Relaxed structures from a DFT study of CH2NCCH adsorbed on Ni/Si-terminated NiSi(111)

They can include metastable forms and reference structures, such as a clean host or a free molecule. Learned potentials proposed many of the starting structures, and made any amorphous part.

A slab (C3H3NNi42Si48), relaxed in rev-vdW-DF2 with the first 51 atoms held:
97
Lattice="12.2077 0 0 -3.6401 9.4845 0 0 0 25" pbc="T T F"
Si 10.925 0.632 6
Si 5.643 3.794 6
Si 0.36 6.955 6
Ni 10.224 2.833 6.214
Ni 4.942 5.995 6.214
Ni -0.341 9.156 6.214
Si 5.426 0.475 6.349
Si 0.144 3.637 6.349
Si 7.069 6.798 6.349
Si 1.746 1.488 6.425
Si 8.671 4.65 6.425
Si 3.389 7.811 6.425
Ni 3.874 2.291 6.56
Ni -1.409 5.453 6.56
Ni 5.516 8.614 6.56
Si 8.455 1.331 6.774
Si 3.172 4.492 6.774
Si -2.11 7.654 6.774
Ni 6.365 2.25 7.511
Ni 1.083 5.412 7.511
Ni 8.008 8.573 7.511
Ni -0.119 1.743 7.78
Ni 6.806 4.905 7.78
Ni 1.523 8.066 7.78
Si 9.998 2.662 8.517
Si 4.716 5.824 8.517
Si -0.567 8.985 8.517
Ni 2.372 1.702 8.731
Ni 9.297 4.863 8.731
Ni 4.015 8.025 8.731
Si 6.102 0.357 8.942
Si 4.499 2.505 8.866
Si 0.82 3.518 8.942
Si -0.783 5.667 8.866
Si 7.745 6.68 8.942
Si 6.142 8.828 8.866
Ni 8.229 1.16 9.077
Ni 2.947 4.321 9.077
Ni -2.336 7.483 9.077
Si 0.603 0.2 9.291
Si 7.528 3.361 9.291
Si 2.246 6.522 9.291
Ni 10.721 1.119 10.028
Ni 5.438 4.28 10.028
Ni 0.156 7.441 10.028
Ni 4.236 0.612 10.296
Ni -1.046 3.773 10.296
Ni 5.879 6.934 10.296
Si 2.147 1.531 11.033
Si 9.072 4.692 11.033
Si 3.789 7.854 11.033
Ni 1.454 3.721 11.212
Ni 8.365 6.868 11.217
Ni 6.703 0.565 11.32
Si 8.851 1.343 11.432
Si 3.58 4.512 11.403
Si -1.707 7.648 11.421
Si 5.174 2.381 11.493
Si -0.119 5.519 11.508
Si 6.827 8.689 11.472
Ni 0.389 0.007 11.582
Ni 7.317 3.166 11.614
Ni 2.014 6.331 11.578
Si 1.301 8.529 11.745
Si -0.291 2.23 11.782
Si 6.588 5.397 11.783
Ni 9.797 3.142 12.521
Ni 4.472 6.302 12.537
Ni -0.836 9.442 12.578
Ni 3.28 2.637 12.849
Ni 4.936 8.923 12.812
Ni -2.026 5.762 12.876
Si 1.254 3.451 13.616
Si 8.159 6.664 13.61
Ni 5.735 2.6 13.714
Ni 0.413 5.68 13.739
Ni 7.347 8.871 13.724
Si 6.592 0.024 13.79
Si 7.963 3.573 13.885
Si 2.55 6.367 13.942
Ni 1.102 8.158 13.917
Si 0.908 0.052 13.979
Si 9.537 1.206 14.001
Ni -0.5 1.876 13.971
Si 4.193 4.434 14.016
Ni 6.367 5.149 13.98
Si -1.117 7.545 14.033
Si 4.124 0.924 14.164
Si -1.096 4.057 14.278
Si 5.777 7.316 14.273
C 6.853 1.454 15.083
C 8.222 2.055 15.105
N 5.895 1.987 15.838
C 4.616 1.302 16.004
H 8.579 2.35 16.104
H 3.891 1.995 16.459
H 4.715 0.41 16.644

A slab (C3H3NNi42Si48), relaxed in rev-vdW-DF2 with the first 51 atoms held:
97
Lattice="12.2077 0 0 -3.6401 9.4845 0 0 0 25" pbc="T T F"
Si 10.925 0.632 6
Si 5.643 3.794 6
Si 0.36 6.955 6
Ni 10.224 2.833 6.214
Ni 4.942 5.995 6.214
Ni -0.341 9.156 6.214
Si 5.426 0.475 6.349
Si 0.144 3.637 6.349
Si 7.069 6.798 6.349
Si 1.746 1.488 6.425
Si 8.671 4.65 6.425
Si 3.389 7.811 6.425
Ni 3.874 2.291 6.56
Ni -1.409 5.453 6.56
Ni 5.516 8.614 6.56
Si 8.455 1.331 6.774
Si 3.172 4.492 6.774
Si -2.11 7.654 6.774
Ni 6.365 2.25 7.511
Ni 1.083 5.412 7.511
Ni 8.008 8.573 7.511
Ni -0.119 1.743 7.78
Ni 6.806 4.905 7.78
Ni 1.523 8.066 7.78
Si 9.998 2.662 8.517
Si 4.716 5.824 8.517
Si -0.567 8.985 8.517
Ni 2.372 1.702 8.731
Ni 9.297 4.863 8.731
Ni 4.015 8.025 8.731
Si 6.102 0.357 8.942
Si 4.499 2.505 8.866
Si 0.82 3.518 8.942
Si -0.783 5.667 8.866
Si 7.745 6.68 8.942
Si 6.142 8.828 8.866
Ni 8.229 1.16 9.077
Ni 2.947 4.321 9.077
Ni -2.336 7.483 9.077
Si 0.603 0.2 9.291
Si 7.528 3.361 9.291
Si 2.246 6.522 9.291
Ni 10.721 1.119 10.028
Ni 5.438 4.28 10.028
Ni 0.156 7.441 10.028
Ni 4.236 0.612 10.296
Ni -1.046 3.773 10.296
Ni 5.879 6.934 10.296
Si 2.147 1.531 11.033
Si 9.072 4.692 11.033
Si 3.789 7.854 11.033
Ni 6.722 0.536 11.235
Ni 8.366 6.9 11.24
Si 8.86 1.308 11.425
Si 5.195 2.369 11.432
Ni 1.407 3.733 11.363
Si 3.547 4.495 11.424
Si -1.701 7.643 11.415
Si -0.078 5.543 11.512
Si 6.805 8.69 11.491
Ni 7.329 3.158 11.571
Ni 2.062 6.346 11.61
Ni -3.264 9.478 11.589
Si 6.665 5.386 11.723
Si -0.323 2.196 11.78
Si 1.279 8.554 11.778
Ni 9.786 3.105 12.505
Ni 4.529 6.266 12.506
Ni -0.839 9.437 12.536
Ni 3.317 2.557 12.787
Ni -1.976 5.761 12.857
Ni 4.902 8.881 12.884
Si 6.514 0.259 13.62
Ni 5.777 2.453 13.672
Ni 0.569 5.731 13.736
Si 8.2 6.577 13.658
Ni 7.332 8.779 13.738
Si 1.42 3.185 13.93
Si 4.383 4.263 13.912
Ni 6.544 4.918 13.869
Si 2.766 7.041 13.902
Si 9.53 1.193 14.041
Ni -0.475 1.82 13.994
Si 7.912 3.076 13.952
Si -1.002 4.04 14.045
Ni 0.986 8.317 13.968
Si -2.737 9.465 13.955
Si -1.105 7.528 14.072
Si 4.123 0.996 14.258
Si 5.799 7.128 14.256
C 1.848 4.58 15.125
C 3.173 5.051 15.128
N 3.408 6.394 15.497
H 1.183 4.952 15.923
C 4.734 6.851 15.893
H 4.633 7.821 16.406
H 5.213 6.134 16.575

A slab (C3H3NNi42Si48), relaxed in rev-vdW-DF2 with the first 51 atoms held:
97
Lattice="12.2077 0 0 -3.6401 9.4845 0 0 0 25" pbc="T T F"
Si 10.925 0.632 6
Si 5.643 3.794 6
Si 0.36 6.955 6
Ni 10.224 2.833 6.214
Ni 4.942 5.995 6.214
Ni -0.341 9.156 6.214
Si 5.426 0.475 6.349
Si 0.144 3.637 6.349
Si 7.069 6.798 6.349
Si 1.746 1.488 6.425
Si 8.671 4.65 6.425
Si 3.389 7.811 6.425
Ni 3.874 2.291 6.56
Ni -1.409 5.453 6.56
Ni 5.516 8.614 6.56
Si 8.455 1.331 6.774
Si 3.172 4.492 6.774
Si -2.11 7.654 6.774
Ni 6.365 2.25 7.511
Ni 1.083 5.412 7.511
Ni 8.008 8.573 7.511
Ni -0.119 1.743 7.78
Ni 6.806 4.905 7.78
Ni 1.523 8.066 7.78
Si 9.998 2.662 8.517
Si 4.716 5.824 8.517
Si -0.567 8.985 8.517
Ni 2.372 1.702 8.731
Ni 9.297 4.863 8.731
Ni 4.015 8.025 8.731
Si 6.102 0.357 8.942
Si 4.499 2.505 8.866
Si 0.82 3.518 8.942
Si -0.783 5.667 8.866
Si 7.745 6.68 8.942
Si 6.142 8.828 8.866
Ni 8.229 1.16 9.077
Ni 2.947 4.321 9.077
Ni -2.336 7.483 9.077
Si 0.603 0.2 9.291
Si 7.528 3.361 9.291
Si 2.246 6.522 9.291
Ni 10.721 1.119 10.028
Ni 5.438 4.28 10.028
Ni 0.156 7.441 10.028
Ni 4.236 0.612 10.296
Ni -1.046 3.773 10.296
Ni 5.879 6.934 10.296
Si 2.147 1.531 11.033
Si 9.072 4.692 11.033
Si 3.789 7.854 11.033
Ni 1.452 3.717 11.214
Ni 8.386 6.871 11.222
Ni 6.718 0.562 11.308
Si 8.847 1.367 11.412
Si 3.576 4.498 11.408
Si -1.685 7.673 11.448
Si 6.877 8.695 11.43
Si 5.19 2.38 11.477
Si -0.123 5.52 11.513
Ni 0.418 0.018 11.593
Ni 7.341 3.2 11.627
Ni 2.014 6.335 11.578
Si 1.286 8.53 11.744
Si -0.301 2.233 11.793
Si 6.577 5.405 11.777
Ni 4.454 6.297 12.525
Ni 9.764 3.129 12.589
Ni -0.801 9.476 12.644
Ni 5.003 8.877 12.728
Ni 3.301 2.623 12.876
Ni -2.044 5.737 12.917
Ni 5.854 2.673 13.642
Si 1.268 3.435 13.604
Si 8.143 6.663 13.602
Ni 0.425 5.701 13.733
Ni 7.369 8.864 13.703
Si 3.053 9.303 13.686
Si 2.551 6.402 13.944
Ni 1.095 8.187 13.932
Si 0.905 0.068 13.996
Si 9.496 1.124 13.995
Ni -0.541 1.869 13.986
Si 8.075 3.919 13.968
Si 4.179 4.428 14.028
Ni 6.288 5.227 13.961
Si -1.112 7.553 14.035
Si 4.336 1.006 14.227
Si -1.031 4.064 14.282
Si 5.75 7.368 14.3
C 6.906 1.221 14.93
N 8.213 1.616 15.213
C 5.662 1.691 15.429
C 8.371 2.998 15.674
H 9.368 3.15 16.11
H 5.531 2.338 16.301
H 7.603 3.268 16.413

A slab (C3H3NNi42Si48), relaxed in rev-vdW-DF2 with the first 51 atoms held:
97
Lattice="12.2077 0 0 -3.6401 9.4845 0 0 0 25" pbc="T T F"
Si 10.925 0.632 6
Si 5.643 3.794 6
Si 0.36 6.955 6
Ni 10.224 2.833 6.214
Ni 4.942 5.995 6.214
Ni -0.341 9.156 6.214
Si 5.426 0.475 6.349
Si 0.144 3.637 6.349
Si 7.069 6.798 6.349
Si 1.746 1.488 6.425
Si 8.671 4.65 6.425
Si 3.389 7.811 6.425
Ni 3.874 2.291 6.56
Ni -1.409 5.453 6.56
Ni 5.516 8.614 6.56
Si 8.455 1.331 6.774
Si 3.172 4.492 6.774
Si -2.11 7.654 6.774
Ni 6.365 2.25 7.511
Ni 1.083 5.412 7.511
Ni 8.008 8.573 7.511
Ni -0.119 1.743 7.78
Ni 6.806 4.905 7.78
Ni 1.523 8.066 7.78
Si 9.998 2.662 8.517
Si 4.716 5.824 8.517
Si -0.567 8.985 8.517
Ni 2.372 1.702 8.731
Ni 9.297 4.863 8.731
Ni 4.015 8.025 8.731
Si 6.102 0.357 8.942
Si 4.499 2.505 8.866
Si 0.82 3.518 8.942
Si -0.783 5.667 8.866
Si 7.745 6.68 8.942
Si 6.142 8.828 8.866
Ni 8.229 1.16 9.077
Ni 2.947 4.321 9.077
Ni -2.336 7.483 9.077
Si 0.603 0.2 9.291
Si 7.528 3.361 9.291
Si 2.246 6.522 9.291
Ni 10.721 1.119 10.028
Ni 5.438 4.28 10.028
Ni 0.156 7.441 10.028
Ni 4.236 0.612 10.296
Ni -1.046 3.773 10.296
Ni 5.879 6.934 10.296
Si 2.147 1.531 11.033
Si 9.072 4.692 11.033
Si 3.789 7.854 11.033
Ni 8.388 6.883 11.205
Ni 6.721 0.546 11.287
Si 8.875 1.316 11.44
Si 5.248 2.382 11.355
Ni 1.395 3.728 11.412
Si 3.551 4.526 11.41
Si -1.681 7.661 11.446
Si -0.082 5.55 11.496
Si 6.81 8.671 11.511
Ni 7.358 3.166 11.571
Ni 2.048 6.347 11.599
Ni -3.252 9.467 11.575
Si -0.348 2.173 11.759
Si 6.642 5.399 11.778
Si 1.284 8.548 11.792
Ni 9.802 3.127 12.548
Ni 3.371 2.533 12.607
Ni 4.478 6.289 12.6
Ni -0.842 9.47 12.61
Ni -1.957 5.774 12.872
Ni 4.904 8.913 12.889
Ni 5.791 2.495 13.585
Si 8.213 6.602 13.61
Si 6.494 0.289 13.677
Ni 0.534 5.786 13.732
Ni 7.315 8.798 13.748
Si 1.47 2.711 13.903
Si 4.381 4.263 13.885
Si 2.677 6.889 13.924
Ni -0.568 1.758 13.971
Si 7.902 3.178 13.951
Si -0.834 4.024 13.993
Ni 6.507 4.997 13.963
Ni 1.016 8.406 13.992
Si -2.769 9.453 13.969
Si 9.445 1.21 14.075
Si -1.084 7.568 14.082
Si 4.064 1.169 14.325
Si 5.842 7.169 14.308
C 2.939 4.346 15.096
C 2.268 5.564 15.189
N 2.321 3.139 15.499
C 3.175 2 15.899
H 1.522 5.701 15.987
H 2.532 1.256 16.396
H 3.938 2.337 16.616

A slab (C3H3NNi42Si48), relaxed in rev-vdW-DF2 with the first 51 atoms held:
97
Lattice="12.2077 0 0 -3.6401 9.4845 0 0 0 25" pbc="T T F"
Si 10.925 0.632 6
Si 5.643 3.794 6
Si 0.36 6.955 6
Ni 10.224 2.833 6.214
Ni 4.942 5.995 6.214
Ni -0.341 9.156 6.214
Si 5.426 0.475 6.349
Si 0.144 3.637 6.349
Si 7.069 6.798 6.349
Si 1.746 1.488 6.425
Si 8.671 4.65 6.425
Si 3.389 7.811 6.425
Ni 3.874 2.291 6.56
Ni -1.409 5.453 6.56
Ni 5.516 8.614 6.56
Si 8.455 1.331 6.774
Si 3.172 4.492 6.774
Si -2.11 7.654 6.774
Ni 6.365 2.25 7.511
Ni 1.083 5.412 7.511
Ni 8.008 8.573 7.511
Ni -0.119 1.743 7.78
Ni 6.806 4.905 7.78
Ni 1.523 8.066 7.78
Si 9.998 2.662 8.517
Si 4.716 5.824 8.517
Si -0.567 8.985 8.517
Ni 2.372 1.702 8.731
Ni 9.297 4.863 8.731
Ni 4.015 8.025 8.731
Si 6.102 0.357 8.942
Si 4.499 2.505 8.866
Si 0.82 3.518 8.942
Si -0.783 5.667 8.866
Si 7.745 6.68 8.942
Si 6.142 8.828 8.866
Ni 8.229 1.16 9.077
Ni 2.947 4.321 9.077
Ni -2.336 7.483 9.077
Si 0.603 0.2 9.291
Si 7.528 3.361 9.291
Si 2.246 6.522 9.291
Ni 10.721 1.119 10.028
Ni 5.438 4.28 10.028
Ni 0.156 7.441 10.028
Ni 4.236 0.612 10.296
Ni -1.046 3.773 10.296
Ni 5.879 6.934 10.296
Si 2.147 1.531 11.033
Si 9.072 4.692 11.033
Si 3.789 7.854 11.033
Ni 6.739 0.564 11.197
Ni 1.446 3.723 11.25
Ni 8.364 6.89 11.309
Si 8.858 1.367 11.385
Si 3.596 4.499 11.43
Si -0.086 5.544 11.415
Si -1.709 7.687 11.448
Si 6.807 8.703 11.425
Si 5.181 2.365 11.496
Ni 0.388 0.002 11.614
Ni 7.305 3.181 11.586
Ni 2.065 6.341 11.582
Si 6.599 5.375 11.746
Si -0.332 2.231 11.785
Si 1.336 8.562 11.768
Ni 9.761 3.143 12.538
Ni 4.488 6.296 12.584
Ni -0.841 9.43 12.698
Ni 3.297 2.588 12.847
Ni -1.937 5.752 12.813
Ni 4.907 8.972 12.81
Si 6.577 0.362 13.594
Si 1.276 3.384 13.639
Ni 0.542 5.612 13.606
Ni 7.31 8.959 13.605
Ni 5.715 2.555 13.739
Si 8.324 6.333 13.799
Ni 6.406 5.05 13.934
Ni 1.284 8.165 13.933
Si 0.915 0.322 14.031
Si 9.436 1.291 13.997
Ni -0.593 1.977 13.983
Si 7.841 3.268 13.951
Si 4.202 4.374 14.029
Si 2.615 6.297 14.012
Si -0.839 7.378 14.026
Si 5.811 7.289 14.199
Si 4.242 0.889 14.296
Si -1.086 4.157 14.258
C 8.257 7.835 15.021
N -2.804 8.598 15.405
C 6.944 8.123 15.46
C -1.62 7.811 15.729
H -1.888 6.915 16.312
H -0.912 8.422 16.308
H 6.731 8.814 16.281
